Relaxed surfaces of SrZn3Ga (I4mm)

Miller indices refer to the conventional cell with roughly a = 4.3 Å, c = 10.6 Å. A slab's termination, or an adsorbate's site, needn't be the most stable one. Unless it was free, the lattice is the bulk crystal's, which may come from another functional.

A (215) slab (8 Ga, 8 Sr and 24 Zn atoms), relaxed in PBEsol with the first 16 atoms held:
40
Lattice="8.6081 0 0 -3.2071 7.9883 0 0 0 26.0573" pbc="T T F"
Sr 4.288 0.593 10.898
Ga 0.771 5.299 11.041
Zn 3.223 5.969 11.252
Zn 7.511 0.742 11.963
Zn 1.352 1.414 12.17
Sr -2.16 6.116 12.319
Ga 6.138 2.834 12.462
Zn -0.017 3.504 12.673
Zn 1.063 6.265 13.384
Zn 3.512 6.937 13.591
Sr 3.208 3.651 13.74
Ga 2.897 0.369 13.883
Zn 5.35 1.039 14.094
Zn 6.431 3.8 14.805
Zn 0.272 4.472 15.012
Sr -0.033 1.186 15.161
Zn 3.159 0.122 7.949
Zn 5.54 0.918 8.07
Sr 2.191 5.545 8.074
Ga 2.06 2.339 8.256
Zn 4.45 3.166 8.392
Zn 5.363 5.578 9.084
Zn -0.84 6.242 9.353
Sr -0.993 3.024 9.452
Ga 4.071 7.73 9.548
Zn 1.09 0.439 9.716
Zn 2.149 3.252 10.619
Zn 4.584 3.861 10.803
Ga 5.046 5.927 15.292
Zn -1.103 6.467 15.354
Zn 3.139 1.501 16.314
Zn 5.648 1.999 16.48
Sr 1.954 6.789 16.625
Ga 1.814 3.641 16.82
Zn 4.245 4.106 16.901
Zn -1.333 7.555 17.562
Zn 4.947 6.52 17.789
Sr -1.233 4.25 17.982
Ga 7.217 0.798 18.136
Zn 0.9 1.792 18.143

A (213) slab (14 Ga, 14 Sr and 42 Zn atoms), relaxed in PBEsol with the first 28 atoms held:
70
Lattice="9.6428 0 0 -1.9286 11.996 0 0 0 27.226" pbc="T T F"
Zn 4.821 3.438 11.311
Zn 3.857 9.436 11.311
Zn 2.893 5.092 11.5
Zn 1.929 11.09 11.5
Zn 5.786 5.558 12.345
Zn 4.821 11.556 12.345
Ga 4.821 1.22 12.532
Ga 3.857 7.218 12.532
Sr 7.714 2.79 12.768
Sr 6.75 8.788 12.768
Zn 0.964 4.368 13
Zn 0 10.366 13
Zn 0 0.025 13.19
Zn -0.964 6.023 13.19
Zn 2.893 0.49 14.035
Zn 1.929 6.488 14.035
Ga 0.964 2.15 14.221
Ga 0 8.148 14.221
Sr 3.857 3.72 14.458
Sr 2.893 9.718 14.458
Zn 6.75 5.298 14.69
Zn 5.786 11.296 14.69
Zn 5.786 0.955 14.879
Zn 4.821 6.953 14.879
Zn 8.679 1.42 15.724
Zn 7.714 7.418 15.724
Ga 6.75 3.08 15.911
Ga 5.786 9.078 15.911
Sr -1.834 11.867 7.843
Zn 2.899 1.854 8.105
Zn 1.796 7.511 8.224
Zn 0.836 3.215 8.345
Zn 0.162 9.337 8.459
Zn 4.232 3.794 8.915
Zn 2.904 9.751 9.016
Ga 2.14 5.216 9.059
Ga 1.099 11.549 9.059
Sr 5.818 0.923 9.375
Sr 4.871 6.946 9.359
Zn 7.678 8.628 9.577
Zn 5.607 10.115 9.623
Zn 8.575 2.443 9.666
Zn 6.741 4.173 9.801
Zn -0.003 4.633 10.51
Zn -0.798 10.684 10.665
Ga 8.648 0.155 10.779
Ga 7.718 6.321 10.768
Sr 1.917 1.866 11.15
Sr 0.954 7.772 11.177
Sr 0.022 4.712 16.016
Sr -0.939 10.691 16.024
Zn 3.898 0.318 16.435
Zn 2.887 6.12 16.423
Zn 1.827 1.864 16.556
Zn 1.046 7.936 16.665
Zn 3.761 8.348 17.273
Zn 5.009 2.364 17.6
Ga 2.977 3.877 17.745
Ga 2.02 10.098 17.724
Sr 5.726 5.641 17.893
Sr 4.832 11.535 17.899
Zn -0.104 1.038 18.1
Zn -0.972 7.137 18.072
Zn 7.685 2.754 18.225
Zn 6.847 8.884 18.187
Zn 0.787 3.256 18.758
Zn -0.064 9.348 18.812
Ga 8.623 4.922 19.096
Ga 7.732 10.92 19.33
Sr 2.819 0.684 19.41
